Relaxed structures from a DFT study of these cases:
- a C dangling bond (backed by three Si) with added OH near the interface of SiO2 on the polar faces of 4H-SiC
- a C dangling bond (backed by three Si) near the interface of SiO2 on the polar faces of 4H-SiC

They can include metastable forms and reference structures, such as a clean host or a free molecule. Learned potentials proposed many of the starting structures, and made any amorphous part.

A periodic cell (C91H8O64Si120), relaxed in HSE06:
283
Lattice="11.0972 0 0 -0.4268 11.089 0 -0.8096 0.6209 25.9901" pbc="T T T"
C 4.057 4.632 0.513
C 3.162 7.614 0.638
C 7.96 1.049 0.749
C 4.938 1.629 0.659
C 0.961 5.307 0.744
C 6.153 6.856 0.713
C 8.267 9.024 0.711
C 10.848 0.108 0.762
C 1.885 2.392 0.755
C 10.02 3.042 0.795
C 7.029 3.885 0.796
C 9.176 6.06 0.814
C 0.178 8.283 0.816
C 5.302 9.811 0.787
C 2.315 10.55 0.767
Si 2.745 5.844 1.187
Si 3.636 2.904 1.253
Si 5.733 5.125 1.305
Si 4.872 8.079 1.338
Si 7.031 10.325 1.278
Si 1.451 0.651 1.389
Si 6.598 2.173 1.373
Si 0.599 3.587 1.417
Si 8.738 4.311 1.4
Si 7.849 7.316 1.362
Si 1.89 8.808 1.354
Si 9.977 9.496 1.381
Si 4.033 11.037 1.37
Si 9.634 1.361 1.505
Si -0.234 6.582 1.456
C 2.747 5.839 3.136
C 3.616 2.893 3.175
C 5.722 5.108 3.204
C 7.87 7.317 3.243
C 4.873 8.069 3.222
C 1.901 8.801 3.24
C 7.03 10.31 3.197
C 4.031 11.032 3.247
C 1.467 0.667 3.267
C 9.601 1.385 3.34
C 6.589 2.149 3.253
C 0.615 3.611 3.285
C 8.733 4.352 3.273
C -0.232 6.572 3.305
C 9.995 9.52 3.263
Si 2.339 4.124 3.833
Si 4.444 6.339 3.83
Si 6.587 8.57 3.84
Si 6.168 0.425 3.868
Si 3.182 1.174 3.863
Si 0.207 1.893 3.929
Si 8.296 2.629 3.898
Si 5.307 3.385 3.854
Si 10.438 4.844 3.906
Si 7.434 5.591 3.86
Si 1.491 7.068 3.858
Si 9.575 7.805 3.896
Si 3.603 9.303 3.87
Si 0.614 10.023 3.885
Si 8.722 10.748 3.903
C 2.342 4.123 5.74
C 7.439 5.593 5.75
C 4.45 6.342 5.732
C 6.586 8.564 5.738
C 6.166 0.414 5.758
C 3.182 1.17 5.763
C 0.199 1.895 5.8
C 8.294 2.629 5.776
C 5.31 3.379 5.75
C 10.439 4.848 5.779
C 1.49 7.071 5.751
C 9.58 7.807 5.776
C 3.604 9.302 5.762
C 0.618 10.027 5.777
C 8.72 10.752 5.782
Si 1.479 0.666 6.406
Si 9.576 1.393 6.389
Si 6.583 2.135 6.381
Si 3.61 2.89 6.391
Si 0.638 3.627 6.385
Si 8.724 4.359 6.377
Si 5.726 5.11 6.364
Si 2.76 5.843 6.386
Si -0.22 6.578 6.375
Si 7.86 7.326 6.364
Si 4.881 8.066 6.373
Si 1.905 8.796 6.391
Si 10.007 9.53 6.402
Si 7.012 10.275 6.398
Si 4.034 11.024 6.393
C 5.724 5.112 8.245
C -0.214 6.583 8.248
C 7.859 7.333 8.238
C 1.478 0.67 8.294
C 9.575 1.391 8.259
C 6.579 2.126 8.261
C 3.612 2.885 8.287
C 0.643 3.628 8.26
C 8.729 4.357 8.252
C 2.757 5.842 8.281
C 4.884 8.064 8.266
C 1.905 8.797 8.28
C 10.009 9.536 8.284
C 7.012 10.28 8.288
C 4.033 11.021 8.288
Si 10.039 3.105 8.85
Si 6.989 3.858 8.836
Si 9.16 6.116 8.825
Si 7.872 0.918 8.917
Si 4.881 1.652 8.941
Si 1.908 2.401 8.926
Si 4.032 4.608 8.919
Si 1.051 5.347 8.912
Si 6.162 6.832 8.889
Si 3.187 7.566 8.917
Si 0.196 8.302 8.902
Si 8.295 9.046 8.904
Si 5.307 9.784 8.922
Si 2.33 10.523 8.917
Si -0.666 11.267 8.909
C 10.052 3.094 10.708
C 6.981 3.848 10.684
C 9.161 6.122 10.671
C 7.877 0.924 10.824
C 1.907 2.41 10.829
C 4.037 4.61 10.822
C 1.05 5.343 10.819
C 6.164 6.831 10.783
C 3.192 7.569 10.82
C 0.193 8.296 10.79
C 8.294 9.046 10.796
C 5.308 9.785 10.824
C 2.326 10.525 10.803
C -0.67 11.275 10.798
C 4.878 1.651 10.867
Si 8.731 4.355 11.09
Si 1.471 0.676 11.407
Si 6.604 2.165 11.45
Si 5.77 5.093 11.387
Si -0.259 6.561 11.396
Si 7.881 7.3 11.386
Si 1.896 8.8 11.418
Si 10.012 9.543 11.394
Si 7.018 10.281 11.438
Si 9.586 1.427 11.453
Si 3.6 2.902 11.5
Si 0.602 3.622 11.456
Si 2.763 5.844 11.452
Si 4.9 8.061 11.463
Si 4.021 10.999 11.479
C 8.738 4.338 12.812
C 1.475 0.678 13.262
C 5.817 5.082 13.264
C -0.286 6.532 13.294
C 7.9 7.269 13.279
C 1.877 8.797 13.291
C 10.015 9.558 13.261
C 7.019 10.281 13.325
C 9.582 1.454 13.427
C 6.62 2.179 13.379
C 0.563 3.627 13.407
C 2.784 5.86 13.354
C 4.918 8.056 13.402
C 4.018 10.981 13.4
C 3.581 2.922 13.459
Si 10.192 4.793 13.841
Si 7.638 5.436 13.788
Si 9.595 7.814 13.842
Si 8.355 2.882 13.871
Si 4.555 6.299 13.917
Si 1.42 7.072 13.891
Si 0.617 10.046 13.881
Si 8.728 10.776 13.924
Si 6.168 0.431 13.963
Si 3.16 1.148 13.959
Si 0.224 1.873 13.99
Si 5.348 3.416 13.957
Si 2.246 4.198 14.037
Si 6.663 8.527 13.956
Si 3.554 9.216 14.031
C 8.719 4.407 15.128
H 1.26 7.142 15.338
O 4.796 6.164 15.544
O 9.539 7.944 15.471
O 0.669 10.215 15.525
O 6.06 0.446 15.579
O 2.951 1.028 15.588
O 0.428 1.658 15.649
O 5.511 3.632 15.586
O 6.992 8.563 15.585
O 3.325 8.943 15.648
O 8.735 10.514 15.554
O 1.993 4.488 15.652
Si 8.488 9.005 16.119
Si 1.528 0.544 16.215
H 8.701 4.448 16.213
Si 5.185 4.917 16.513
Si 6.22 0.755 17.141
H 10.4 1.775 17.077
Si 2.401 5.142 17.086
O 2.444 6.756 17.08
Si 3.075 8.252 17.108
O 7.451 1.78 17.314
O 3.879 4.577 17.398
O 6.27 5.28 17.647
O 4.889 1.468 17.743
O 8.75 8.953 17.686
O 4.53 8.197 17.793
O 1.224 11.494 17.816
O 10.019 1.557 17.936
O 6.065 10.413 17.86
O 2.078 9.1 18.06
O 1.507 4.599 18.317
Si 8.607 2.162 18.375
O 8.712 3.784 18.503
Si 5.574 9.078 18.637
O 8.944 6.488 18.697
Si 8.386 7.994 18.928
Si 1.478 10.323 18.935
O 6.776 8.079 19.037
Si 4.553 2.225 19.139
Si 5.878 5.043 19.242
O 2.994 2.619 19.269
O 5.485 3.491 19.41
Si 8.695 5.081 19.474
Si 1.889 3.725 19.64
H 4.829 5.941 19.714
O 0.072 10.022 19.656
O 8.175 1.458 19.766
O 4.865 9.566 19.989
O 7.222 5.236 20.124
O 0.536 3.017 20.172
O 2.513 10.663 20.156
O 4.955 1.172 20.285
O 9.045 8.602 20.255
O 9.794 4.867 20.63
Si 4.06 10.773 20.669
Si 10.09 9.693 20.812
O 2.438 4.676 20.861
Si 8.681 1.173 21.267
Si -0.507 3.61 21.272
O 9.253 10.986 21.306
O 9.545 2.474 21.705
O 1.038 6.701 21.758
O -0.249 9.015 22.071
O 7.355 0.942 22.188
Si 1.657 5.257 22.165
O 4.526 10.689 22.22
O 0.426 4.217 22.468
Si 0.176 7.631 22.763
Si 5.643 11.532 23.057
O 9.948 6.795 23.216
O 2.545 5.517 23.492
O 5.247 1.578 23.835
O 1.134 7.917 24.041
O 8.861 4.45 24.125
O 4.068 3.683 24.233
O 9.631 1.948 24.268
O 5.077 5.968 24.334
O 3.922 8.149 24.286
O 6.652 8.246 24.291
O 2.385 10.088 24.346
O 6.194 10.664 24.291
O 0.004 11.262 24.34
O 2.662 1.532 24.373
O 8.736 10.312 24.363
Si 9.57 5.89 24.496
Si 3.664 5.168 24.614
Si 4.109 2.193 24.767
H 1.439 2.685 24.801
Si 5.312 7.494 24.837
Si 2.43 8.533 24.776
Si 7.314 9.657 24.845
Si 1.5 11.281 24.92
Si 9.619 11.604 24.887
Si 8.801 3.104 25.055
O 0.826 3.2 25.343
O -0.128 5.801 25.325
O 7.413 2.176 25.374
O 8.482 6.733 25.366
H 6.25 4.49 25.693
H -0.652 8.85 25.713
H 4.464 10.441 25.684

A periodic cell (C91H8O64Si120, charge +1, net moment 1 μB), relaxed in HSE06:
283
Lattice="11.0972 0 0 -0.4268 11.089 0 -0.8096 0.6209 25.9901" pbc="T T T"
C 4.063 4.645 0.5
C 3.161 7.631 0.631
C 7.947 1.047 0.746
C 4.94 1.633 0.653
C 1.887 2.44 0.714
C 0.976 5.281 0.704
C 6.151 6.864 0.706
C 8.264 9.028 0.707
C 10.843 0.111 0.759
C 9.999 3.033 0.79
C 7.021 3.888 0.79
C 9.18 6.055 0.803
C 0.182 8.275 0.81
C 5.295 9.818 0.781
C 2.307 10.585 0.76
Si 3.664 2.917 1.245
Si 2.759 5.857 1.186
Si 5.736 5.136 1.304
Si 4.871 8.088 1.34
Si 7.023 10.325 1.28
Si 1.418 0.628 1.419
Si 6.595 2.177 1.379
Si 0.536 3.58 1.45
Si 8.72 4.313 1.401
Si 7.844 7.323 1.359
Si 1.887 8.819 1.357
Si 9.967 9.491 1.385
Si 4.033 11.047 1.375
Si 9.614 1.355 1.512
Si -0.252 6.584 1.466
C 2.741 5.844 3.126
C 3.604 2.898 3.158
C 5.717 5.113 3.199
C 7.868 7.317 3.236
C 4.868 8.074 3.218
C 1.896 8.81 3.235
C 7.024 10.313 3.194
C 4.025 11.038 3.244
C 1.457 0.679 3.271
C 9.591 1.385 3.34
C 6.581 2.153 3.252
C 0.604 3.61 3.287
C 8.726 4.355 3.268
C -0.231 6.568 3.3
C 9.991 9.521 3.26
Si 2.335 4.131 3.833
Si 4.441 6.344 3.832
Si 6.582 8.572 3.843
Si 6.162 0.428 3.874
Si 3.181 1.179 3.867
Si 0.189 1.892 3.946
Si 8.286 2.632 3.905
Si 5.3 3.39 3.855
Si 10.423 4.848 3.917
Si 7.426 5.595 3.864
Si 1.491 7.074 3.862
Si 9.567 7.807 3.901
Si 3.6 9.308 3.875
Si 0.606 10.021 3.894
Si 8.712 10.748 3.91
C 5.301 3.382 5.745
C 2.335 4.127 5.733
C 7.433 5.596 5.747
C 4.444 6.345 5.727
C 1.486 7.075 5.747
C 6.582 8.566 5.735
C 6.161 0.416 5.757
C 3.175 1.175 5.759
C 0.191 1.898 5.804
C 8.288 2.632 5.775
C 10.432 4.851 5.78
C 9.576 7.808 5.773
C 3.599 9.305 5.76
C 0.613 10.032 5.776
C 8.715 10.754 5.782
Si 1.475 0.67 6.414
Si 9.567 1.395 6.397
Si 6.575 2.138 6.385
Si 3.604 2.894 6.396
Si 0.632 3.63 6.392
Si 8.716 4.362 6.384
Si 5.719 5.113 6.367
Si 2.755 5.846 6.39
Si -0.224 6.581 6.381
Si 7.855 7.328 6.369
Si 4.877 8.068 6.377
Si 1.901 8.8 6.397
Si 10.001 9.533 6.408
Si 7.006 10.277 6.404
Si 4.029 11.027 6.398
C 5.718 5.115 8.242
C -0.218 6.585 8.247
C 7.854 7.335 8.237
C 1.473 0.673 8.293
C 9.569 1.393 8.26
C 6.573 2.128 8.259
C 3.606 2.888 8.285
C 0.639 3.631 8.26
C 8.723 4.36 8.252
C 2.752 5.844 8.278
C 4.879 8.067 8.264
C 1.9 8.8 8.278
C 10.005 9.538 8.283
C 7.007 10.282 8.287
C 4.027 11.024 8.286
Si 6.984 3.86 8.84
Si 9.156 6.118 8.829
Si 7.866 0.92 8.922
Si 4.875 1.654 8.945
Si 1.903 2.404 8.931
Si 10.033 3.108 8.855
Si 4.027 4.611 8.922
Si 1.046 5.349 8.917
Si 6.157 6.834 8.892
Si 3.182 7.569 8.92
Si 0.192 8.304 8.907
Si 8.289 9.049 8.908
Si 5.301 9.786 8.926
Si 2.325 10.525 8.921
Si -0.671 11.269 8.914
C 10.047 3.096 10.708
C 6.977 3.85 10.684
C 9.157 6.124 10.671
C 7.872 0.926 10.824
C 1.902 2.413 10.829
C 4.032 4.612 10.821
C 1.046 5.345 10.818
C 6.16 6.833 10.782
C 3.187 7.57 10.819
C 0.188 8.298 10.79
C 8.289 9.048 10.796
C 5.303 9.787 10.823
C 2.322 10.527 10.802
C -0.674 11.277 10.798
C 4.874 1.653 10.866
Si 8.726 4.357 11.093
Si 1.466 0.678 11.41
Si 5.766 5.095 11.39
Si -0.263 6.563 11.399
Si 7.876 7.301 11.39
Si 1.891 8.802 11.421
Si 10.008 9.545 11.397
Si 7.014 10.282 11.441
Si 9.581 1.429 11.457
Si 6.6 2.167 11.453
Si 3.595 2.904 11.503
Si 0.598 3.624 11.46
Si 2.759 5.846 11.456
Si 4.896 8.063 11.466
Si 4.016 11.001 11.482
C 8.735 4.34 12.814
C 1.472 0.68 13.263
C 5.813 5.083 13.265
C -0.29 6.533 13.295
C 7.896 7.27 13.28
C 1.873 8.798 13.291
C 10.012 9.56 13.261
C 7.015 10.282 13.325
C 9.578 1.455 13.427
C 6.616 2.18 13.379
C 0.559 3.628 13.407
C 2.78 5.861 13.355
C 4.915 8.057 13.402
C 4.015 10.982 13.4
C 3.578 2.924 13.458
Si 10.188 4.794 13.844
Si 7.634 5.438 13.79
Si 9.591 7.816 13.844
Si 8.351 2.884 13.873
Si 4.552 6.3 13.92
Si 1.416 7.073 13.894
Si 0.613 10.048 13.883
Si 8.725 10.777 13.927
Si 6.165 0.432 13.964
Si 3.157 1.149 13.96
Si 0.221 1.875 13.992
Si 5.344 3.417 13.959
Si 2.243 4.199 14.039
Si 6.66 8.528 13.959
Si 3.551 9.217 14.032
C 8.715 4.409 15.13
H 1.256 7.143 15.341
O 4.794 6.164 15.546
O 9.536 7.946 15.472
O 0.667 10.216 15.526
O 6.058 0.446 15.578
O 2.95 1.03 15.588
O 0.426 1.659 15.65
O 5.508 3.631 15.587
O 6.991 8.564 15.587
O 3.323 8.942 15.647
O 8.732 10.516 15.555
O 1.992 4.487 15.653
Si 8.486 9.007 16.121
Si 1.527 0.545 16.215
H 8.697 4.45 16.215
Si 5.184 4.916 16.515
Si 6.223 0.751 17.141
H 10.405 1.769 17.08
Si 2.4 5.141 17.085
O 2.441 6.755 17.08
Si 3.075 8.249 17.107
O 7.453 1.779 17.312
O 3.878 4.577 17.401
O 6.271 5.276 17.648
O 4.894 1.461 17.749
O 8.752 8.955 17.688
O 4.531 8.193 17.789
O 1.223 11.495 17.816
O 10.023 1.554 17.939
O 6.072 10.409 17.858
O 2.08 9.099 18.06
O 1.507 4.595 18.318
Si 8.611 2.162 18.369
O 8.719 3.783 18.503
Si 5.578 9.073 18.63
O 8.95 6.488 18.698
Si 8.387 7.992 18.926
Si 1.48 10.322 18.93
O 6.778 8.073 19.036
Si 4.559 2.221 19.142
Si 5.88 5.041 19.243
O 2.998 2.61 19.271
O 5.486 3.489 19.418
Si 8.697 5.081 19.47
Si 1.893 3.716 19.633
H 4.833 5.94 19.718
O 0.074 10.021 19.657
O 8.178 1.462 19.765
O 4.868 9.562 19.983
O 7.225 5.233 20.125
O 0.542 3.012 20.178
O 2.513 10.66 20.156
O 4.958 1.171 20.295
O 9.045 8.599 20.258
O 9.795 4.866 20.632
Si 4.061 10.767 20.659
Si 10.089 9.694 20.804
O 2.444 4.666 20.861
Si 8.685 1.173 21.26
Si -0.507 3.607 21.265
O 9.255 10.985 21.312
O 9.55 2.472 21.714
O 1.062 6.708 21.757
O -0.249 9.018 22.073
O 7.361 0.941 22.192
Si 1.661 5.253 22.151
O 4.527 10.674 22.216
O 0.423 4.222 22.471
Si 0.196 7.64 22.75
Si 5.643 11.52 23.039
O 9.983 6.781 23.221
O 2.535 5.496 23.501
O 5.241 1.561 23.828
O 1.139 7.927 24.046
O 8.846 4.447 24.127
O 4.105 3.696 24.242
O 9.609 1.947 24.272
O 5.083 5.989 24.317
O 3.927 8.175 24.283
O 6.671 8.239 24.297
O 6.194 10.661 24.286
O 0.001 11.283 24.33
O 2.648 1.585 24.378
O 2.385 10.12 24.352
O 8.743 10.306 24.365
Si 9.579 5.871 24.474
Si 3.683 5.182 24.596
Si 4.125 2.199 24.757
H 1.5 2.846 24.778
Si 5.313 7.512 24.828
Si 2.434 8.56 24.767
Si 7.316 9.66 24.838
Si 1.495 11.318 24.906
Si 9.614 11.604 24.875
Si 8.769 3.095 25.048
O -0.099 5.729 25.325
O 7.385 2.18 25.373
O 0.761 3.105 25.361
O 8.546 6.751 25.368
H 6.24 4.49 25.687
H -0.652 8.843 25.707
H 4.461 10.45 25.679
